Relaxed crystal structures

Cu2GeSe3 (Imm2), relaxed in HSE06:
{"group": "Imm2", "cell": {"a": 3.951, "b": 11.791, "c": 5.627}, "sites": [["Cu", "4d", 0, 0.3342, 0], ["Ge", "2a", 0, 0, 0.0346], ["Se", "2b", 0, 0.5, 0.2636], ["Se", "4d", 0, 0.1681, 0.2565]]}

NiCu6Ge (P4/mmm), relaxed in HSE06:
{"group": "P4/mmm", "cell": {"a": 3.669, "c": 7.205}, "sites": [["Ni", "1a", 0, 0, 0], ["Ge", "1d", 0.5, 0.5, 0.5], ["Cu", "1c", 0.5, 0.5, 0], ["Cu", "1b", 0, 0, 0.5], ["Cu", "4i", 0, 0.5, 0.2423]]}

Cu3Ge (Pmmn), relaxed in HSE06:
{"group": "Pmmn", "origin": 2, "cell": {"a": 5.337, "b": 4.217, "c": 4.533}, "sites": [["Ge", "2a", 0.25, 0.25, 0.679], ["Cu", "2b", 0.25, 0.75, 0.3355], ["Cu", "4f", -0.0009, 0.25, 0.1668]]}

NiCu11Ge4 (P21/m), relaxed in HSE06:
{"group": "P2_1/m", "cell": {"a": 10.423, "b": 4.24, "c": 9.108, "beta": 89.38}, "sites": [["Ni", "2e", 0.3745, 0.25, 0.3213], ["Ge", "2e", 0.1346, 0.25, 0.3408], ["Ge", "2e", 0.617, 0.25, 0.3359], ["Ge", "2e", 0.1256, 0.25, 0.8401], ["Ge", "2e", 0.624, 0.25, 0.8287], ["Cu", "2e", 0.8767, 0.25, 0.3295], ["Cu", "2e", 0.3759, 0.25, 0.8309], ["Cu", "2e", 0.8738, 0.25, 0.8294], ["Cu", "2e", -0.0003, 0.25, 0.0829], ["Cu", "2e", 0.2522, 0.25, 0.0802], ["Cu", "2e", 0.5021, 0.25, 0.0789], ["Cu", "2e", 0.7515, 0.25, 0.0808], ["Cu", "2e", -0.001, 0.25, 0.5823], ["Cu", "2e", 0.2533, 0.25, 0.5842], ["Cu", "2e", 0.4996, 0.25, 0.5798], ["Cu", "2e", 0.7484, 0.25, 0.5756]]}

Ni2Cu2Zn3Ge (Pn-3m), relaxed in HSE06:
{"group": "Pn-3m", "origin": 1, "cell": {"a": 5.841}, "sites": [["Ge", "2a", 0, 0, 0], ["Ni", "4b", 0.25, 0.25, 0.25], ["Cu", "4c", 0.75, 0.75, 0.75], ["Zn", "6d", 0, 0.5, 0.5]]}

NiCu10ZnGe4 (P21/m), relaxed in HSE06:
{"group": "P2_1/m", "cell": {"a": 10.402, "b": 4.243, "c": 9.252, "beta": 90.75}, "sites": [["Ni", "2e", 0.3816, 0.25, 0.3265], ["Ge", "2e", 0.1365, 0.25, 0.3409], ["Ge", "2e", 0.6272, 0.25, 0.3202], ["Ge", "2e", 0.1226, 0.25, 0.8408], ["Ge", "2e", 0.6261, 0.25, 0.8346], ["Cu", "2e", 0.879, 0.25, 0.3282], ["Cu", "2e", 0.3722, 0.25, 0.8383], ["Cu", "2e", 0.8736, 0.25, 0.8266], ["Cu", "2e", 0, 0.25, 0.0826], ["Cu", "2e", 0.2499, 0.25, 0.0858], ["Cu", "2e", 0.5004, 0.25, 0.0798], ["Cu", "2e", 0.7538, 0.25, 0.0754], ["Cu", "2e", -0.0026, 0.25, 0.581], ["Cu", "2e", 0.25, 0.25, 0.5863], ["Zn", "2e", 0.4995, 0.25, 0.5794], ["Cu", "2e", 0.7475, 0.25, 0.5734]]}

NiCu11Ge3Sb (P21/m), relaxed in HSE06:
{"group": "P2_1/m", "cell": {"a": 10.507, "b": 4.275, "c": 9.317, "beta": 89.65}, "sites": [["Ni", "2e", 0.3671, 0.25, 0.3201], ["Ge", "2e", 0.1327, 0.25, 0.336], ["Sb", "2e", 0.6201, 0.25, 0.3312], ["Ge", "2e", 0.1232, 0.25, 0.8403], ["Ge", "2e", 0.6281, 0.25, 0.8303], ["Cu", "2e", 0.8854, 0.25, 0.3278], ["Cu", "2e", 0.374, 0.25, 0.8427], ["Cu", "2e", 0.8766, 0.25, 0.8309], ["Cu", "2e", -0.0017, 0.25, 0.0805], ["Cu", "2e", 0.2472, 0.25, 0.0815], ["Cu", "2e", 0.4985, 0.25, 0.0754], ["Cu", "2e", 0.7536, 0.25, 0.0748], ["Cu", "2e", -0.0009, 0.25, 0.5809], ["Cu", "2e", 0.2448, 0.25, 0.5801], ["Cu", "2e", 0.5064, 0.25, 0.5833], ["Cu", "2e", 0.755, 0.25, 0.581]]}

NiCu16ZnGe6 (Pm), relaxed in HSE06:
{"group": "Pm", "cell": {"a": 15.747, "b": 4.222, "c": 4.609, "beta": 90.28}, "sites": [["Ni", "1a", 0.2519, 0, 0.6652], ["Zn", "1b", 0.3289, 0.5, 0.8666], ["Ge", "1a", 0.0907, 0, 0.687], ["Ge", "1a", 0.4131, 0, 0.6741], ["Ge", "1a", 0.7502, 0, 0.6723], ["Ge", "1b", 0.2448, 0.5, 0.3661], ["Ge", "1b", 0.5842, 0.5, 0.3187], ["Ge", "1b", 0.9157, 0.5, 0.324], ["Cu", "1a", 0.5821, 0, 0.6555], ["Cu", "1a", 0.9185, 0, 0.6589], ["Cu", "1a", -0.0002, 0, 0.1646], ["Cu", "1a", 0.1678, 0, 0.1784], ["Cu", "1a", 0.3316, 0, 0.1786], ["Cu", "1a", 0.5006, 0, 0.1579], ["Cu", "1a", 0.6656, 0, 0.1578], ["Cu", "1a", 0.8348, 0, 0.1588], ["Cu", "1b", 0.0807, 0.5, 0.3493], ["Cu", "1b", 0.4178, 0.5, 0.3447], ["Cu", "1b", 0.7505, 0.5, 0.3349], ["Cu", "1b", 0.001, 0.5, 0.8398], ["Cu", "1b", 0.165, 0.5, 0.8621], ["Cu", "1b", 0.4984, 0.5, 0.8355], ["Cu", "1b", 0.667, 0.5, 0.8312], ["Cu", "1b", 0.8336, 0.5, 0.8333]]}

ScCuGe (P-62m), relaxed in HSE06:
{"group": "P-62m", "cell": {"a": 6.531, "c": 3.976}, "sites": [["Sc", "3g", 0.571, 0, 0.5], ["Cu", "3f", 0.2428, 0, 0], ["Ge", "2c", "1/3", "2/3", 0], ["Ge", "1b", 0, 0, 0.5]]}

Ni2CuGe3 (P63/mcm), relaxed in HSE06:
{"group": "P6_3/mcm", "cell": {"a": 6.32, "c": 4.957}, "sites": [["Ni", "4d", "1/3", "2/3", 0], ["Cu", "2b", 0, 0, 0], ["Ge", "6g", 0.3518, 0, 0.25]]}

NiCu16ZnGe6 (Pm), relaxed in HSE06:
{"group": "Pm", "cell": {"a": 15.955, "b": 4.22, "c": 4.549, "beta": 90.16}, "sites": [["Zn", "1a", 0.2495, 0, 0.68], ["Ni", "1b", 0.334, 0.5, 0.8014], ["Ge", "1a", 0.0803, 0, 0.6822], ["Ge", "1a", 0.4172, 0, 0.6804], ["Ge", "1a", 0.7503, 0, 0.6785], ["Ge", "1b", 0.2566, 0.5, 0.2982], ["Ge", "1b", 0.5837, 0.5, 0.3201], ["Ge", "1b", 0.9157, 0.5, 0.3244], ["Cu", "1a", 0.5839, 0, 0.6578], ["Cu", "1a", 0.9164, 0, 0.6644], ["Cu", "1a", -0.0012, 0, 0.1684], ["Cu", "1a", 0.166, 0, 0.1737], ["Cu", "1a", 0.3359, 0, 0.1638], ["Cu", "1a", 0.5026, 0, 0.1583], ["Cu", "1a", 0.6667, 0, 0.1632], ["Cu", "1a", 0.8338, 0, 0.1675], ["Cu", "1b", 0.0833, 0.5, 0.3423], ["Cu", "1b", 0.4188, 0.5, 0.3204], ["Cu", "1b", 0.749, 0.5, 0.3373], ["Cu", "1b", 0.0001, 0.5, 0.8409], ["Cu", "1b", 0.1646, 0.5, 0.8394], ["Cu", "1b", 0.499, 0.5, 0.8272], ["Cu", "1b", 0.6665, 0.5, 0.834], ["Cu", "1b", 0.8321, 0.5, 0.8358]]}
